Relaxed structures from a DFT study of Al(CH3)3Br adsorbed on Al-terminated Al3Ta(110)

They can include metastable forms and reference structures, such as a clean host or a free molecule. Learned potentials proposed many of the starting structures, and made any amorphous part.

A slab (Al67BrC3H9Ta18), relaxed in rev-vdW-DF2 with the first 48 atoms held:
98
Lattice="10.8783 0 0 -2.7196 12.8247 0 0 0 27.5" pbc="T T F"
Al 1.36 2.138 6
Al 4.079 2.138 6
Al 6.799 2.138 6
Al 9.518 2.138 6
Al -1.36 6.412 6
Al 1.36 6.412 6
Al 4.079 6.412 6
Al 6.799 6.412 6
Al -1.36 10.687 6
Al 1.36 10.687 6
Al 4.079 10.687 6
Al 6.799 10.687 6
Al 0 0 7.36
Ta 2.72 0 7.36
Al 5.439 0 7.36
Ta 8.159 0 7.36
Ta 0 4.275 7.36
Al 2.72 4.275 7.36
Ta 5.439 4.275 7.36
Al 8.159 4.275 7.36
Al 0 8.55 7.36
Ta 2.72 8.55 7.36
Al 5.439 8.55 7.36
Ta 8.159 8.55 7.36
Al 1.36 2.138 8.72
Al 4.079 2.138 8.72
Al 6.799 2.138 8.72
Al 9.518 2.138 8.72
Al -1.36 6.412 8.72
Al 1.36 6.412 8.72
Al 4.079 6.412 8.72
Al 6.799 6.412 8.72
Al -1.36 10.687 8.72
Al 1.36 10.687 8.72
Al 4.079 10.687 8.72
Al 6.799 10.687 8.72
Ta 0 0 10.079
Al 2.72 0 10.079
Ta 5.439 0 10.079
Al 8.159 0 10.079
Al 0 4.275 10.079
Ta 2.72 4.275 10.079
Al 5.439 4.275 10.079
Ta 8.159 4.275 10.079
Ta 0 8.55 10.079
Al 2.72 8.55 10.079
Ta 5.439 8.55 10.079
Al 8.159 8.55 10.079
Al 1.357 2.134 11.412
Al 4.077 2.139 11.414
Al 6.799 2.142 11.416
Al 9.516 2.135 11.417
Al -1.361 6.413 11.398
Al 1.36 6.41 11.412
Al 4.081 6.409 11.401
Al 6.8 6.413 11.447
Al -1.36 10.687 11.406
Al 1.361 10.69 11.411
Al 4.082 10.689 11.405
Al 6.798 10.684 11.427
Ta 2.717 0 12.789
Ta -0.004 4.274 12.79
Ta 5.431 4.29 12.783
Ta 2.724 8.55 12.787
Ta 8.172 8.545 12.76
Ta 5.435 12.815 12.798
Al 5.434 0.008 13
Al 2.713 4.271 12.993
Al 8.147 4.307 13.026
Al 5.457 8.532 13.006
Al 0.008 8.55 12.984
Al 8.154 12.808 13.022
Al -1.35 6.44 14.025
Al 4.07 6.398 14.03
Al -1.359 10.662 14.028
Al 4.07 10.691 14.031
Al 1.357 2.137 14.053
Al 6.796 2.146 14.057
Al 9.511 2.138 14.055
Al 4.083 2.15 14.052
Al 1.358 6.415 14.054
Al 1.354 10.684 14.054
Al 6.8 10.665 14.129
Al 6.808 6.427 14.224
H 6.51 9.358 15.866
H -1.052 8.364 16.3
H 7.495 10.753 16.533
Br 6.708 6.362 16.724
C 6.782 9.942 16.768
H 5.869 10.367 17.209
C -1.223 8.339 17.391
H -0.792 7.4 17.777
Al 7.737 8.516 17.847
H -0.633 9.165 17.826
H 6.005 8.176 19.748
C 7.103 8.245 19.689
H 7.517 7.331 20.142
H 7.407 9.089 20.331

A slab (Al67BrC3H9Ta18), relaxed in rev-vdW-DF2 with the first 48 atoms held:
98
Lattice="10.8783 0 0 -2.7196 12.8247 0 0 0 27.5" pbc="T T F"
Al 1.36 2.138 6
Al 4.079 2.138 6
Al 6.799 2.138 6
Al 9.518 2.138 6
Al -1.36 6.412 6
Al 1.36 6.412 6
Al 4.079 6.412 6
Al 6.799 6.412 6
Al -1.36 10.687 6
Al 1.36 10.687 6
Al 4.079 10.687 6
Al 6.799 10.687 6
Al 0 0 7.36
Ta 2.72 0 7.36
Al 5.439 0 7.36
Ta 8.159 0 7.36
Ta 0 4.275 7.36
Al 2.72 4.275 7.36
Ta 5.439 4.275 7.36
Al 8.159 4.275 7.36
Al 0 8.55 7.36
Ta 2.72 8.55 7.36
Al 5.439 8.55 7.36
Ta 8.159 8.55 7.36
Al 1.36 2.138 8.72
Al 4.079 2.138 8.72
Al 6.799 2.138 8.72
Al 9.518 2.138 8.72
Al -1.36 6.412 8.72
Al 1.36 6.412 8.72
Al 4.079 6.412 8.72
Al 6.799 6.412 8.72
Al -1.36 10.687 8.72
Al 1.36 10.687 8.72
Al 4.079 10.687 8.72
Al 6.799 10.687 8.72
Ta 0 0 10.079
Al 2.72 0 10.079
Ta 5.439 0 10.079
Al 8.159 0 10.079
Al 0 4.275 10.079
Ta 2.72 4.275 10.079
Al 5.439 4.275 10.079
Ta 8.159 4.275 10.079
Ta 0 8.55 10.079
Al 2.72 8.55 10.079
Ta 5.439 8.55 10.079
Al 8.159 8.55 10.079
Al 1.361 2.134 11.415
Al 4.081 2.135 11.414
Al 6.802 2.14 11.413
Al 9.519 2.142 11.417
Al -1.36 6.413 11.445
Al 1.358 6.409 11.401
Al 4.079 6.41 11.411
Al 6.8 6.413 11.4
Al -1.359 10.684 11.428
Al 1.357 10.688 11.404
Al 4.079 10.69 11.412
Al 6.799 10.688 11.404
Ta 8.161 0.004 12.792
Ta 0.009 4.288 12.784
Ta 5.441 4.276 12.789
Ta 2.715 8.549 12.787
Ta 8.145 8.546 12.76
Ta 0.004 12.811 12.796
Al 5.444 0.003 12.997
Al 2.726 4.268 12.994
Al 8.17 4.31 13.023
Al -0.018 8.531 13.005
Al 5.431 8.551 12.984
Al -2.715 12.813 13.027
Al 1.37 6.398 14.029
Al 6.788 6.44 14.026
Al 1.367 10.69 14.031
Al 6.799 10.662 14.028
Al 1.356 2.145 14.055
Al 4.077 2.132 14.053
Al 6.805 2.144 14.052
Al 9.527 2.151 14.056
Al 4.081 6.415 14.054
Al -1.362 10.665 14.13
Al 4.085 10.684 14.054
Al 9.509 6.428 14.223
H -1.041 9.362 15.874
H 6.496 8.379 16.311
H -2.07 10.737 16.52
Br -1.249 6.362 16.721
C -1.34 9.945 16.768
H -0.444 10.395 17.219
C 6.674 8.33 17.4
H 6.25 7.38 17.767
Al 8.593 8.512 17.848
H 6.082 9.143 17.856
C -1.638 8.238 19.684
H -0.54 8.177 19.737
H 8.835 7.317 20.134
H 8.932 9.075 20.333

A slab (Al67BrC3H9Ta18), relaxed in rev-vdW-DF2 with the first 48 atoms held:
98
Lattice="10.8783 0 0 -2.7196 12.8247 0 0 0 27.5" pbc="T T F"
Al 1.36 2.138 6
Al 4.079 2.138 6
Al 6.799 2.138 6
Al 9.518 2.138 6
Al -1.36 6.412 6
Al 1.36 6.412 6
Al 4.079 6.412 6
Al 6.799 6.412 6
Al -1.36 10.687 6
Al 1.36 10.687 6
Al 4.079 10.687 6
Al 6.799 10.687 6
Al 0 0 7.36
Ta 2.72 0 7.36
Al 5.439 0 7.36
Ta 8.159 0 7.36
Ta 0 4.275 7.36
Al 2.72 4.275 7.36
Ta 5.439 4.275 7.36
Al 8.159 4.275 7.36
Al 0 8.55 7.36
Ta 2.72 8.55 7.36
Al 5.439 8.55 7.36
Ta 8.159 8.55 7.36
Al 1.36 2.138 8.72
Al 4.079 2.138 8.72
Al 6.799 2.138 8.72
Al 9.518 2.138 8.72
Al -1.36 6.412 8.72
Al 1.36 6.412 8.72
Al 4.079 6.412 8.72
Al 6.799 6.412 8.72
Al -1.36 10.687 8.72
Al 1.36 10.687 8.72
Al 4.079 10.687 8.72
Al 6.799 10.687 8.72
Ta 0 0 10.079
Al 2.72 0 10.079
Ta 5.439 0 10.079
Al 8.159 0 10.079
Al 0 4.275 10.079
Ta 2.72 4.275 10.079
Al 5.439 4.275 10.079
Ta 8.159 4.275 10.079
Ta 0 8.55 10.079
Al 2.72 8.55 10.079
Ta 5.439 8.55 10.079
Al 8.159 8.55 10.079
Al 1.362 2.135 11.422
Al 4.08 2.133 11.434
Al 6.798 2.139 11.391
Al 9.519 2.14 11.4
Al -1.36 6.417 11.411
Al 1.362 6.409 11.415
Al 4.077 6.407 11.417
Al 6.8 6.415 11.415
Al -1.362 10.69 11.417
Al 1.36 10.689 11.416
Al 4.077 10.685 11.415
Al 6.799 10.684 11.413
Ta 2.716 0.015 12.778
Ta 8.156 0 12.783
Ta -0.004 4.269 12.776
Ta 5.445 4.258 12.777
Ta 2.719 8.547 12.796
Ta 8.157 8.551 12.79
Al -0.001 0.009 13.008
Al 5.433 0.02 12.995
Al 2.722 4.22 13.037
Al 8.161 4.29 12.984
Al 5.438 8.544 13.006
Al 0 8.553 13.009
Al 9.508 2.149 14.021
Al 6.819 2.156 14.017
Al -1.358 6.405 14.05
Al 1.331 2.117 14.138
Al 1.361 6.4 14.051
Al 4.082 6.394 14.057
Al 6.794 6.399 14.054
Al -1.356 10.7 14.054
Al 1.352 10.705 14.056
Al 4.075 10.691 14.054
Al 6.8 10.689 14.052
Al 4.098 2.105 14.187
H 1.622 3.144 15.958
H 1.591 1.313 16.323
Br 4.67 1.802 16.647
C 1.348 2.334 16.666
H 0.283 2.424 16.917
H 3.277 5.087 17.127
Al 2.723 2.76 18.099
C 3.139 4.687 18.148
H 2.326 5.269 18.616
H 4.06 4.911 18.711
H 2.641 0.534 19.418
C 2.757 1.597 19.681
H 3.697 1.697 20.246
H 1.938 1.852 20.374

A slab (Al67BrC3H9Ta18), relaxed in rev-vdW-DF2 with the first 48 atoms held:
98
Lattice="10.8783 0 0 -2.7196 12.8247 0 0 0 27.5" pbc="T T F"
Al 1.36 2.138 6
Al 4.079 2.138 6
Al 6.799 2.138 6
Al 9.518 2.138 6
Al -1.36 6.412 6
Al 1.36 6.412 6
Al 4.079 6.412 6
Al 6.799 6.412 6
Al -1.36 10.687 6
Al 1.36 10.687 6
Al 4.079 10.687 6
Al 6.799 10.687 6
Al 0 0 7.36
Ta 2.72 0 7.36
Al 5.439 0 7.36
Ta 8.159 0 7.36
Ta 0 4.275 7.36
Al 2.72 4.275 7.36
Ta 5.439 4.275 7.36
Al 8.159 4.275 7.36
Al 0 8.55 7.36
Ta 2.72 8.55 7.36
Al 5.439 8.55 7.36
Ta 8.159 8.55 7.36
Al 1.36 2.138 8.72
Al 4.079 2.138 8.72
Al 6.799 2.138 8.72
Al 9.518 2.138 8.72
Al -1.36 6.412 8.72
Al 1.36 6.412 8.72
Al 4.079 6.412 8.72
Al 6.799 6.412 8.72
Al -1.36 10.687 8.72
Al 1.36 10.687 8.72
Al 4.079 10.687 8.72
Al 6.799 10.687 8.72
Ta 0 0 10.079
Al 2.72 0 10.079
Ta 5.439 0 10.079
Al 8.159 0 10.079
Al 0 4.275 10.079
Ta 2.72 4.275 10.079
Al 5.439 4.275 10.079
Ta 8.159 4.275 10.079
Ta 0 8.55 10.079
Al 2.72 8.55 10.079
Ta 5.439 8.55 10.079
Al 8.159 8.55 10.079
Al 1.361 2.135 11.392
Al 4.08 2.141 11.439
Al 6.797 2.14 11.418
Al 9.518 2.135 11.399
Al -1.36 6.416 11.414
Al 1.363 6.414 11.415
Al 4.079 6.41 11.415
Al 6.8 6.411 11.415
Al -1.361 10.685 11.414
Al 1.362 10.692 11.416
Al 4.077 10.691 11.416
Al 6.799 10.683 11.412
Ta 2.713 0.015 12.776
Ta 8.161 0.009 12.787
Ta 0.004 4.274 12.783
Ta 5.442 4.262 12.771
Ta 8.159 8.549 12.79
Ta 2.72 8.552 12.796
Al 5.434 0.051 13.044
Al 2.728 4.252 13.003
Al 8.159 4.266 12.99
Al 5.439 8.546 13.011
Al 0.001 8.553 13.006
Al 8.157 12.811 12.985
Al 1.346 2.122 14.018
Al 9.533 2.129 14.022
Al 6.829 2.164 14.122
Al 1.364 6.408 14.055
Al 4.088 6.395 14.056
Al 6.795 6.398 14.051
Al 9.516 6.409 14.055
Al -1.355 10.699 14.052
Al 1.357 10.704 14.053
Al 4.078 10.698 14.052
Al 6.797 10.694 14.052
Al 4.075 2.161 14.198
H 6.862 3.382 15.936
H 6.601 1.587 16.342
Br 3.576 2.174 16.669
C 6.949 2.578 16.694
H 5.05 5.431 16.897
H 7.998 2.495 17.012
C 5.211 5.122 17.946
Al 5.56 3.182 18.043
H 6.06 5.713 18.329
H 4.321 5.426 18.519
H 5.519 1.074 19.553
C 5.44 2.16 19.717
H 4.491 2.345 20.245
H 6.251 2.444 20.409

A slab (Al67BrC3H9Ta18), relaxed in rev-vdW-DF2 with the first 48 atoms held:
98
Lattice="10.8783 0 0 -2.7196 12.8247 0 0 0 27.5" pbc="T T F"
Al 1.36 2.138 6
Al 4.079 2.138 6
Al 6.799 2.138 6
Al 9.518 2.138 6
Al -1.36 6.412 6
Al 1.36 6.412 6
Al 4.079 6.412 6
Al 6.799 6.412 6
Al -1.36 10.687 6
Al 1.36 10.687 6
Al 4.079 10.687 6
Al 6.799 10.687 6
Al 0 0 7.36
Ta 2.72 0 7.36
Al 5.439 0 7.36
Ta 8.159 0 7.36
Ta 0 4.275 7.36
Al 2.72 4.275 7.36
Ta 5.439 4.275 7.36
Al 8.159 4.275 7.36
Al 0 8.55 7.36
Ta 2.72 8.55 7.36
Al 5.439 8.55 7.36
Ta 8.159 8.55 7.36
Al 1.36 2.138 8.72
Al 4.079 2.138 8.72
Al 6.799 2.138 8.72
Al 9.518 2.138 8.72
Al -1.36 6.412 8.72
Al 1.36 6.412 8.72
Al 4.079 6.412 8.72
Al 6.799 6.412 8.72
Al -1.36 10.687 8.72
Al 1.36 10.687 8.72
Al 4.079 10.687 8.72
Al 6.799 10.687 8.72
Ta 0 0 10.079
Al 2.72 0 10.079
Ta 5.439 0 10.079
Al 8.159 0 10.079
Al 0 4.275 10.079
Ta 2.72 4.275 10.079
Al 5.439 4.275 10.079
Ta 8.159 4.275 10.079
Ta 0 8.55 10.079
Al 2.72 8.55 10.079
Ta 5.439 8.55 10.079
Al 8.159 8.55 10.079
Al 1.357 2.133 11.415
Al 4.08 2.142 11.413
Al 6.798 2.14 11.413
Al 9.521 2.132 11.416
Al -1.359 6.413 11.413
Al 1.359 6.409 11.415
Al 4.082 6.411 11.415
Al 6.798 6.415 11.416
Al -1.362 10.684 11.419
Al 1.36 10.69 11.398
Al 4.08 10.689 11.393
Al 6.799 10.684 11.437
Ta 0.001 4.27 12.794
Ta 5.438 4.279 12.792
Ta 2.722 8.552 12.783
Ta 8.162 8.562 12.771
Ta 0.003 12.815 12.787
Ta 5.432 12.811 12.776
Al 5.438 0.015 12.985
Al 2.719 4.275 13.004
Al 8.159 4.276 13.013
Al 0 8.557 12.991
Al 5.447 8.574 13.003
Al 8.153 12.774 13.044
Al 1.373 10.696 14.022
Al 4.065 10.703 14.019
Al 1.356 2.127 14.051
Al 4.079 2.132 14.052
Al 6.805 2.126 14.053
Al 9.513 2.12 14.054
Al 1.357 6.415 14.055
Al 4.085 6.418 14.055
Al 6.807 6.431 14.056
Al 9.513 6.425 14.05
Al -1.331 10.66 14.121
Al 6.794 10.664 14.199
H -1.288 9.441 15.938
H -1.556 11.234 16.344
C -1.21 10.243 16.699
Br 6.294 10.655 16.669
H 7.755 7.393 16.892
H -0.162 10.329 17.023
C 7.917 7.701 17.941
Al 8.275 9.639 18.041
H 8.764 7.105 18.323
H 7.026 7.4 18.515
H 8.233 11.744 19.556
C 8.15 10.658 19.718
H 7.199 10.474 20.242
H -1.92 10.371 20.412
